Relaxed point defects in LaY3O6 (Ia-3)

Each is one defect in a periodic cell, named by the atoms that it adds and removes. Nearby atoms may have rearranged, and its site needn't be the most stable one. Unless it was free, the lattice is the bulk crystal's, which may come from another functional.

One interstitial Zn atom (La8O48Y24Zn), loosely relaxed in r2SCAN:
81
Lattice="0 0 -10.8015 0 10.8015 0 10.8015 0 0" pbc="T T T"
Y 2.68 2.994 -10.791
La 5.351 5.411 -10.797
O 3.879 1.441 -9.695
O 6.954 4.01 -9.689
O 1.556 6.845 -9.67
O 9.133 9.351 -9.728
O 9.641 1.803 -9.524
O 1.131 3.842 -9.37
O 6.518 6.954 -9.373
O 4.36 9.207 -9.39
O 6.84 1.142 -9.234
O 3.966 4.274 -9.218
O 9.367 6.502 -9.225
O 1.605 9.705 -9.246
Y 5.43 2.72 -8.436
Y 10.729 8.049 -8.387
Y 3.255 0.003 -8.105
Y 2.372 5.402 -8.102
Y 7.765 5.402 -8.1
Zn 0.417 10.8 -8.098
Y 8.426 10.796 -8.101
Y 10.736 2.759 -7.813
Y 5.43 8.081 -7.768
O 1.6 1.114 -6.973
O 9.367 4.299 -6.979
O 3.964 6.532 -6.985
O 6.833 9.659 -6.969
O 4.359 1.595 -6.813
O 6.519 3.844 -6.831
O 1.13 6.965 -6.834
O 9.623 8.985 -6.674
O 9.136 1.453 -6.483
O 1.555 3.965 -6.531
O 6.95 6.788 -6.512
O 3.875 9.365 -6.511
La 5.437 0.003 -5.384
Y 2.706 2.372 -5.402
Y 8.064 3.048 -5.387
La 5.35 5.386 -5.409
La 10.794 5.408 -5.396
Y 2.681 7.809 -5.412
Y 8.052 8.344 -5.352
La 10.659 0.016 -5.296
O 6.97 1.437 -4.258
O 3.789 3.978 -4.264
O 1.535 9.401 -4.287
O 9.21 6.792 -4.234
O 1.107 1.584 -3.992
O 9.657 3.825 -3.989
O 4.245 6.986 -3.991
O 6.492 9.231 -3.954
O 3.964 1.126 -3.824
O 6.778 4.279 -3.811
O 1.411 6.532 -3.823
O 9.348 9.649 -3.751
Y 5.368 2.704 -3.011
Y 10.79 8.078 -3.007
Y 2.373 0 -2.705
Y 7.74 0.001 -2.7
Y 2.994 5.401 -2.702
Y 8.38 5.4 -2.701
Y 10.791 2.724 -2.397
Y 5.367 8.098 -2.392
O 9.35 1.155 -1.648
O 1.413 4.268 -1.58
O 6.777 6.519 -1.59
O 3.964 9.681 -1.58
O 6.496 1.576 -1.445
O 4.244 3.814 -1.412
O 9.658 6.977 -1.414
O 1.109 9.218 -1.417
O 9.215 4.011 -1.162
O 1.538 1.401 -1.125
O 3.79 6.826 -1.138
O 6.968 9.363 -1.145
La 10.666 10.781 -0.11
La 5.439 -0.001 -0.018
Y 8.062 2.454 -0.046
La 0 5.4 -0.007
Y 8.064 7.751 -0.014
Y 2.706 8.434 -0.002

One interstitial Zn atom (La8O48Y24Zn, charge -2), loosely relaxed in r2SCAN:
81
Lattice="0 0 -10.8015 0 10.8015 0 10.8015 0 0" pbc="T T T"
La 5.339 5.418 -10.788
La 10.783 5.405 -10.78
Y 8.095 7.773 -10.797
Y 2.656 2.962 -10.748
O 3.918 1.438 -9.709
O 6.93 4.023 -9.686
O 1.592 6.795 -9.701
O 9.153 9.385 -9.729
O 9.467 1.854 -9.476
O 1.124 3.871 -9.364
O 6.517 6.972 -9.381
O 4.337 9.208 -9.381
O 1.586 9.585 -9.372
O 6.798 1.115 -9.22
O 3.964 4.263 -9.206
O 9.359 6.522 -9.224
Y 5.425 2.701 -8.435
Y 0.001 8.149 -8.346
Zn 0.558 0.016 -8.116
Y 3.171 0.009 -8.111
Y 8.451 0 -8.101
Y 2.368 5.402 -8.104
Y 7.782 5.403 -8.099
Y 0.007 2.658 -7.861
Y 5.423 8.101 -7.769
O 9.36 4.284 -6.979
O 3.964 6.539 -6.996
O 6.796 9.684 -6.98
O 1.586 1.2 -6.815
O 4.336 1.594 -6.823
O 6.518 3.829 -6.824
O 1.128 6.942 -6.839
O 9.471 8.951 -6.724
O 9.16 1.421 -6.476
O 1.591 4.007 -6.506
O 6.93 6.78 -6.515
O 3.907 9.37 -6.5
La 5.436 0.023 -5.397
Y 2.693 2.386 -5.367
Y 8.094 3.028 -5.408
La 5.343 5.381 -5.421
La 10.78 5.399 -5.424
Y 2.666 7.834 -5.449
La 10.744 10.733 -5.4
Y 8.029 8.338 -5.337
O 6.978 1.443 -4.253
O 1.562 9.378 -4.251
O 3.811 3.994 -4.231
O 9.198 6.777 -4.24
O 1.12 1.588 -3.964
O 9.656 3.827 -3.99
O 4.252 6.99 -4.01
O 6.471 9.251 -3.95
O 3.976 1.136 -3.811
O 6.781 4.284 -3.817
O 1.403 6.522 -3.828
O 9.34 9.612 -3.768
Y 5.373 2.705 -3
Y 10.791 8.092 -2.996
Y 2.364 0.001 -2.702
Y 7.778 0 -2.703
Y 2.981 5.398 -2.699
Y 8.381 5.4 -2.701
Y 10.789 2.709 -2.408
Y 5.371 8.096 -2.401
O 9.339 1.192 -1.634
O 1.401 4.274 -1.574
O 6.78 6.516 -1.586
O 3.977 9.671 -1.592
O 6.473 1.548 -1.452
O 4.248 3.806 -1.391
O 9.657 6.974 -1.415
O 1.123 9.214 -1.44
O 1.562 1.423 -1.161
O 9.199 4.027 -1.161
O 3.808 6.81 -1.17
O 6.979 9.357 -1.154
Y 8.03 2.467 -0.067
La 10.748 0.072 -0.005
Y 2.692 8.418 -0.034
La 5.439 10.777 -0.003

One interstitial Zn atom (La8O48Y24Zn, charge -4), relaxed in r2SCAN:
81
Lattice="0 0 -10.8015 0 10.8015 0 10.8015 0 0" pbc="T T T"
La 10.777 0.056 -10.756
La 5.315 5.4 -10.785
La 10.793 5.409 -10.766
La 5.462 10.748 -10.788
Y 2.603 2.902 -10.67
O 1.684 6.71 -9.772
O 3.969 1.421 -9.723
O 6.928 4.017 -9.688
O 9.065 9.369 -9.725
O 1.441 9.415 -9.557
O 9.49 1.827 -9.479
O 6.502 6.966 -9.389
O 4.317 9.173 -9.4
O 1.107 3.913 -9.33
O 6.808 1.126 -9.232
O 3.972 4.236 -9.187
O 9.345 6.499 -9.234
Y 5.425 2.686 -8.431
Y 0.016 8.199 -8.347
Zn 0.664 -0.001 -8.096
Y 2.379 5.403 -8.102
Y 7.775 5.4 -8.103
Y 3.199 10.8 -8.104
Y 8.472 10.8 -8.101
Y 0.016 2.606 -7.859
Y 5.426 8.115 -7.774
O 9.345 4.305 -6.97
O 3.972 6.57 -7.016
O 6.807 9.672 -6.97
O 1.107 6.892 -6.872
O 4.315 1.622 -6.808
O 6.502 3.837 -6.817
O 9.485 8.98 -6.728
O 1.432 1.396 -6.643
O 9.058 1.431 -6.48
O 6.931 6.782 -6.518
O 3.97 9.382 -6.482
O 1.689 4.097 -6.433
Y 2.602 7.904 -5.535
La 5.462 0.053 -5.417
Y 8.096 3.039 -5.406
La 5.313 5.403 -5.42
La 10.795 5.391 -5.438
Y 8.04 8.354 -5.351
La 10.775 10.751 -5.442
Y 2.696 2.415 -5.322
O 9.187 6.775 -4.255
O 6.978 1.463 -4.222
O 3.838 4.013 -4.184
O 1.563 9.38 -4.234
O 9.66 3.831 -3.978
O 4.24 7.009 -4.039
O 6.476 9.262 -3.969
O 1.145 1.581 -3.897
O 4.003 1.14 -3.803
O 6.775 4.303 -3.813
O 1.387 6.53 -3.831
O 9.33 9.608 -3.773
Y 5.375 2.712 -2.975
Y 10.791 8.108 -3.005
Y 2.36 0.002 -2.701
Y 7.793 0 -2.702
Y 2.958 5.401 -2.701
Y 8.393 5.401 -2.702
Y 10.791 2.694 -2.395
Y 5.374 8.09 -2.429
O 9.33 1.194 -1.63
O 1.388 4.269 -1.569
O 6.775 6.497 -1.59
O 4.003 9.666 -1.603
O 1.143 9.224 -1.504
O 6.475 1.54 -1.433
O 4.241 3.791 -1.364
O 9.66 6.97 -1.425
O 1.561 1.423 -1.166
O 3.837 6.79 -1.219
O 6.978 9.338 -1.182
O 9.186 4.027 -1.148
Y 8.04 2.446 -0.053
Y 2.695 8.389 -0.082
Y 8.094 7.762 0.001

One interstitial Zn atom (La8O48Y24Zn, charge -3, atomic moments summing to 0.5 μB), relaxed in r2SCAN:
81
Lattice="0 0 -10.8015 0 10.8015 0 10.8015 0 0" pbc="T T T"
Y 2.64 3.311 -10.78
La 5.367 5.459 -10.763
Y 8.068 7.791 -10.782
Y 2.686 8.488 -10.766
La 10.786 10.773 -10.717
Zn 2.563 0.729 -10.451
O 4.268 1.862 -10.204
O 6.953 3.969 -9.676
O 1.548 6.842 -9.67
O 9.165 9.368 -9.601
O 9.587 1.569 -9.381
O 1.042 4.032 -9.361
O 6.517 6.993 -9.356
O 4.296 9.134 -9.303
O 6.796 1.079 -9.175
O 3.935 4.392 -9.163
O 9.316 6.504 -9.242
O 1.264 9.488 -8.932
Y 5.38 2.708 -8.475
Y 10.672 8.036 -8.291
Y 7.789 5.345 -8.099
Y 2.347 5.475 -8.071
Y 8.376 10.787 -8.057
Y 2.835 10.658 -7.979
Y 0.132 2.601 -7.898
Y 5.4 8.078 -7.74
O 9.412 4.243 -7.01
O 4.205 1.543 -6.934
O 3.961 6.556 -6.92
O 6.792 9.649 -6.94
O 1.39 1.059 -6.803
O 6.535 3.81 -6.817
O 1.087 6.944 -6.763
O 9.605 9.196 -6.721
O 1.602 3.937 -6.564
O 7.015 6.786 -6.595
O 9.216 1.408 -6.537
O 3.826 9.353 -6.426
La 5.39 0.041 -5.419
Y 2.686 2.377 -5.39
Y 8.098 2.997 -5.429
La 0.021 5.304 -5.382
Y 2.667 7.783 -5.358
La 10.722 0.019 -5.307
La 5.46 5.45 -5.329
Y 8.023 8.334 -5.299
O 6.989 1.417 -4.304
O 3.807 3.998 -4.282
O 9.322 6.787 -4.309
O 1.546 9.398 -4.248
O 1.072 1.653 -3.995
O 9.619 3.816 -3.984
O 4.195 6.978 -3.977
O 6.504 9.342 -3.99
O 3.958 1.163 -3.834
O 6.804 4.182 -3.803
O 1.402 6.522 -3.831
O 9.339 9.63 -3.763
Y 5.365 2.712 -2.972
Y 10.796 8.088 -3.021
Y 8.33 5.465 -2.764
Y 7.772 0.017 -2.693
Y 3.02 5.455 -2.706
Y 2.43 10.78 -2.623
Y 5.496 8.028 -2.48
Y 10.774 2.738 -2.368
O 4.112 9.594 -1.808
O 9.398 1.139 -1.568
O 1.364 4.396 -1.608
O 6.55 1.551 -1.45
O 4.282 3.973 -1.483
O 6.832 6.488 -1.452
O 9.603 7.025 -1.45
O 1.092 9.15 -1.415
O 1.602 1.608 -1.279
O 7.034 9.358 -1.164
O 9.171 4.003 -1.123
O 3.813 6.852 -1.112
Y 8.071 2.381 -0.01
La 10.744 5.497 -0.034
La 5.385 10.72 -0.019

One interstitial Zn atom (La8O48Y24Zn, charge -1, atomic moments summing to 0.6 μB), loosely relaxed in r2SCAN:
81
Lattice="0 0 -10.8015 0 10.8015 0 10.8015 0 0" pbc="T T T"
Y 2.675 2.992 -10.777
La 5.346 5.423 -10.79
La 10.789 5.396 -10.79
O 3.886 1.439 -9.696
O 6.938 4.022 -9.688
O 1.568 6.819 -9.682
O 9.151 9.376 -9.731
O 9.522 1.85 -9.502
O 1.131 3.845 -9.368
O 6.527 6.963 -9.376
O 4.358 9.204 -9.387
O 1.619 9.652 -9.315
O 6.807 1.129 -9.229
O 3.965 4.273 -9.215
O 9.37 6.519 -9.219
Y 5.425 2.716 -8.433
Y 10.765 8.107 -8.359
Y 8.435 0 -8.104
Y 2.37 5.4 -8.101
Y 7.778 5.401 -8.1
Zn 0.51 10.796 -8.097
Y 3.228 10.799 -8.099
Y 10.764 2.697 -7.843
Y 5.429 8.086 -7.77
O 9.369 4.28 -6.982
O 3.964 6.532 -6.991
O 6.806 9.675 -6.973
O 1.618 1.17 -6.91
O 4.36 1.593 -6.816
O 6.525 3.837 -6.828
O 1.128 6.954 -6.837
O 9.518 8.958 -6.705
O 9.151 1.427 -6.477
O 1.567 3.986 -6.52
O 6.938 6.779 -6.513
O 3.892 9.363 -6.505
La 5.434 0.015 -5.382
Y 2.7 2.379 -5.391
Y 8.081 3.03 -5.397
La 5.344 5.378 -5.416
La 10.788 5.406 -5.413
Y 2.673 7.812 -5.43
La 10.719 10.757 -5.363
Y 8.032 8.336 -5.339
O 6.975 1.437 -4.255
O 1.556 9.381 -4.263
O 3.796 3.985 -4.247
O 9.205 6.784 -4.233
O 1.11 1.583 -3.987
O 9.656 3.83 -3.992
O 4.248 6.988 -4
O 6.478 9.242 -3.947
O 3.963 1.133 -3.814
O 6.78 4.281 -3.818
O 1.405 6.527 -3.825
O 9.348 9.63 -3.766
Y 5.371 2.705 -3.01
Y 10.791 8.087 -2.995
Y 2.359 0.001 -2.703
Y 7.763 0 -2.701
Y 2.988 5.402 -2.701
Y 8.375 5.401 -2.7
Y 10.789 2.714 -2.409
Y 5.367 8.098 -2.392
O 9.347 1.173 -1.636
O 1.406 4.272 -1.579
O 6.779 6.522 -1.585
O 3.963 9.676 -1.588
O 6.476 1.558 -1.454
O 4.249 3.814 -1.404
O 9.658 6.972 -1.411
O 1.108 9.222 -1.419
O 9.207 4.02 -1.167
O 3.797 6.819 -1.155
O 1.554 1.421 -1.141
O 6.975 9.362 -1.147
Y 8.032 2.468 -0.066
La 10.716 0.043 -0.039
Y 8.083 7.768 -0.004
Y 2.697 8.426 -0.016
La 5.434 10.786 -0.016

One interstitial Zn atom (La8O48Y24Zn, charge +1, atomic moments summing to 0.7 μB), loosely relaxed in r2SCAN:
81
Lattice="0 0 -10.8015 0 10.8015 0 10.8015 0 0" pbc="T T T"
La 5.396 5.436 -10.783
La 5.438 10.765 -10.763
O 3.839 1.414 -9.675
O 6.977 4.018 -9.683
O 1.59 6.825 -9.647
O 9.068 9.341 -9.573
O 9.675 1.597 -9.39
O 1.15 3.811 -9.388
O 9.39 6.515 -9.361
O 4.218 9.211 -9.38
O 6.632 7.135 -9.341
O 6.823 1.186 -9.212
O 3.988 4.294 -9.221
O 1.382 9.685 -9.224
Y 5.385 2.716 -8.417
Y 0.076 8.063 -8.377
Y 2.988 0.022 -8.11
Y 8.437 0.182 -8.078
Y 7.824 5.324 -8.06
Y 2.377 5.373 -8.095
Zn 8.104 8.099 -8.11
Y 0.039 2.711 -7.783
Y 5.221 8.078 -7.765
O 6.864 9.571 -7.135
O 1.424 1.132 -6.97
O 9.401 4.259 -6.987
O 3.921 6.498 -6.954
O 4.277 1.579 -6.827
O 6.551 3.811 -6.824
O 1.137 6.987 -6.8
O 9.693 9.366 -6.814
O 9.249 1.478 -6.496
O 1.58 3.972 -6.523
O 6.84 6.809 -6.509
O 3.804 9.389 -6.528
La 0.011 0.029 -5.369
La 5.421 0.003 -5.436
Y 2.709 2.378 -5.388
Y 8.104 3.022 -5.373
La 5.368 5.37 -5.388
La 10.791 5.408 -5.409
Y 2.686 7.783 -5.363
Y 8.141 8.379 -5.331
O 6.979 1.412 -4.293
O 9.214 6.801 -4.261
O 3.81 3.953 -4.236
O 1.591 9.388 -4.247
O 1.16 1.589 -3.952
O 9.678 3.818 -3.974
O 4.264 6.973 -3.976
O 6.518 9.223 -4.019
O 4.012 1.087 -3.843
O 6.813 4.248 -3.81
O 1.426 6.521 -3.821
O 9.377 9.649 -3.811
Y 5.394 2.685 -3
Y 0.026 8.096 -3.024
Y 2.4 0.007 -2.684
Y 7.784 0.015 -2.717
Y 3.021 5.39 -2.691
Y 8.418 5.362 -2.714
Y 0.01 2.692 -2.378
Y 5.378 8.11 -2.413
O 9.372 1.123 -1.579
O 1.448 4.239 -1.587
O 6.813 6.527 -1.598
O 3.987 9.678 -1.561
O 9.705 6.953 -1.479
O 6.524 1.562 -1.412
O 4.311 3.843 -1.389
O 1.107 9.221 -1.412
O 6.989 9.38 -1.187
O 1.556 1.389 -1.086
O 9.231 3.978 -1.134
O 3.82 6.83 -1.122
Y 8.125 7.767 -0.185
Y 8.092 2.413 -0.022
Y 2.714 3.001 -0.004
La 0.029 5.39 -0.028
Y 2.684 8.42 -0.014
La 10.766 10.781 -0.003

One interstitial Zn atom (La16O96Y48Zn, charge +2), relaxed in r2SCAN:
161
Lattice="-10.8015 -10.8015 0 -10.8015 0 -10.8015 0 -10.8015 -10.8015" pbc="T T T"
O -12.529 -12.242 -20.37
O -14.97 -14.475 -20.161
O -17.609 -17.308 -20.025
Y -13.788 -16.379 -18.889
Zn -13.502 -13.501 -18.902
Y -13.216 -10.624 -18.917
Y -16.379 -13.488 -18.616
Y -10.781 -8.09 -18.584
O -14.76 -12.035 -17.93
O -17.62 -15.098 -17.77
O -9.395 -9.695 -17.78
O -17.345 -20.015 -17.628
O -15.06 -17.793 -17.615
O -12.034 -12.529 -17.644
O -14.475 -14.76 -17.435
O -20.033 -17.628 -17.332
O -12.37 -9.384 -17.306
Y -13.486 -18.616 -16.175
La -16.177 -16.194 -16.192
Y -18.914 -13.82 -16.182
La -10.792 -10.827 -16.21
La -5.411 -10.8 -16.21
Y -8.104 -8.409 -16.204
Y -13.488 -13.215 -16.025
O -14.635 -20.18 -15.079
O -17.761 -17.597 -15.103
O -9.227 -12.223 -15.08
O -14.625 -9.394 -15.096
O -12.38 -14.804 -15.032
O -11.918 -17.79 -14.781
O -17.308 -14.624 -14.795
O -15.099 -12.37 -14.785
O -9.701 -9.242 -14.806
O -11.931 -6.971 -14.776
O -14.781 -17.324 -14.629
O -20.177 -15.073 -14.632
O -9.38 -15.085 -14.615
O -12.215 -11.944 -14.61
O -6.834 -9.655 -14.628
Y -16.211 -18.895 -13.818
Y -10.775 -13.518 -13.788
Y -18.595 -16.2 -13.505
Y -13.188 -16.221 -13.476
Y -13.82 -10.781 -13.491
Y -8.418 -10.793 -13.509
Y -3.014 -10.782 -13.527
Y -13.184 -5.42 -13.513
Y -10.793 -18.909 -13.186
Y -16.211 -13.499 -13.179
Y -5.427 -13.485 -13.215
Y -10.803 -8.098 -13.194
O -12.223 -20.48 -12.375
O -9.369 -17.347 -12.376
O -14.784 -15.07 -12.394
O -17.629 -11.93 -12.371
O -6.822 -11.918 -12.389
O -12.227 -9.659 -12.389
O -9.406 -6.5 -12.361
O -11.92 -14.628 -12.206
O -20.497 -12.379 -12.208
O -9.679 -12.369 -12.224
O -15.073 -9.231 -12.228
O -4.284 -9.213 -12.223
O -6.547 -6.974 -12.234
O -11.904 -3.832 -12.219
O -3.822 -12.199 -11.971
O -12.369 -17.624 -11.924
O -17.79 -14.776 -11.944
O -6.975 -14.78 -11.923
O -14.62 -12.216 -11.939
O -9.227 -9.369 -11.947
O -12.378 -6.807 -11.908
Y -13.515 -2.987 -10.978
Y -8.099 -18.594 -10.799
La -16.204 -16.193 -10.811
La -10.791 -16.202 -10.793
La -5.411 -16.177 -10.793
Y -13.498 -13.808 -10.799
Y -18.892 -13.183 -10.821
Y -8.127 -13.187 -10.821
La -16.194 -10.81 -10.793
La -10.81 -10.791 -10.802
La -5.413 -10.789 -10.813
La -0.025 -10.809 -10.811
Y -13.504 -8.423 -10.811
Y -2.717 -8.387 -10.828
Y -8.108 -7.784 -10.811
La -10.809 -5.411 -10.776
O -9.209 -14.784 -9.669
O -12.385 -12.212 -9.673
O -17.772 -9.375 -9.672
O -6.989 -9.38 -9.685
O -14.634 -6.818 -9.698
O -3.828 -6.805 -9.683
O -9.21 -3.987 -9.658
O -9.659 -17.789 -9.376
O -15.074 -14.619 -9.39
O -17.34 -12.383 -9.387
O -6.57 -12.38 -9.404
O -11.933 -9.209 -9.383
O -1.142 -9.21 -9.388
O -9.679 -6.975 -9.38
O -12.212 -15.074 -9.218
O -9.397 -11.92 -9.229
O -14.788 -9.664 -9.22
O -4.003 -9.632 -9.223
O -6.823 -6.523 -9.234
O -9.385 -1.104 -9.233
O -12.245 -4.167 -9.075
Y -10.804 -13.497 -8.408
Y -16.222 -8.112 -8.419
Y -5.42 -8.075 -8.415
Y -10.625 -2.714 -8.387
Y -8.423 -16.211 -8.099
Y -18.581 -10.792 -8.103
Y -13.195 -10.803 -8.097
Y -7.815 -10.774 -8.117
Y -8.387 -5.427 -8.085
Y -3.007 -5.398 -8.105
Y -10.782 -8.126 -7.787
Y -5.398 -2.704 -7.794
O -14.791 -11.929 -6.984
O -9.379 -9.678 -6.969
O -12.199 -6.569 -6.979
O -1.415 -6.538 -6.983
O -6.805 -4.282 -6.973
O -9.664 -14.62 -6.815
O -11.93 -12.384 -6.812
O -6.523 -9.227 -6.822
O -4.269 -6.992 -6.819
O -9.632 -3.822 -6.798
O -6.992 -12.215 -6.543
O -12.375 -9.396 -6.519
O -9.213 -6.822 -6.517
O -3.817 -3.989 -6.529
O -6.993 -1.418 -6.532
La -10.81 -16.193 -5.409
Y -13.507 -13.194 -5.403
La -10.8 -10.81 -5.393
La -5.393 -10.792 -5.426
Y -8.095 -8.417 -5.391
Y -2.698 -7.779 -5.391
La -10.789 -5.413 -5.388
La -5.392 -5.411 -5.4
Y -8.075 -3.014 -5.381
O -9.214 -12.226 -4.259
O -6.975 -6.833 -4.255
O -1.582 -3.986 -4.263
O -9.657 -9.228 -3.968
O -6.523 -3.833 -3.978
O -4.282 -1.573 -3.996
O -12.219 -11.932 -3.81
O -6.797 -9.702 -3.841
O -3.975 -6.543 -3.813
Y -10.792 -13.504 -3.023
Y -5.399 -8.104 -3.008
Y -8.41 -10.804 -2.697
Y -7.785 -5.409 -2.694
O -3.987 -4.258 -1.591
O -6.501 -6.959 -1.396
O -9.243 -9.406 -1.099
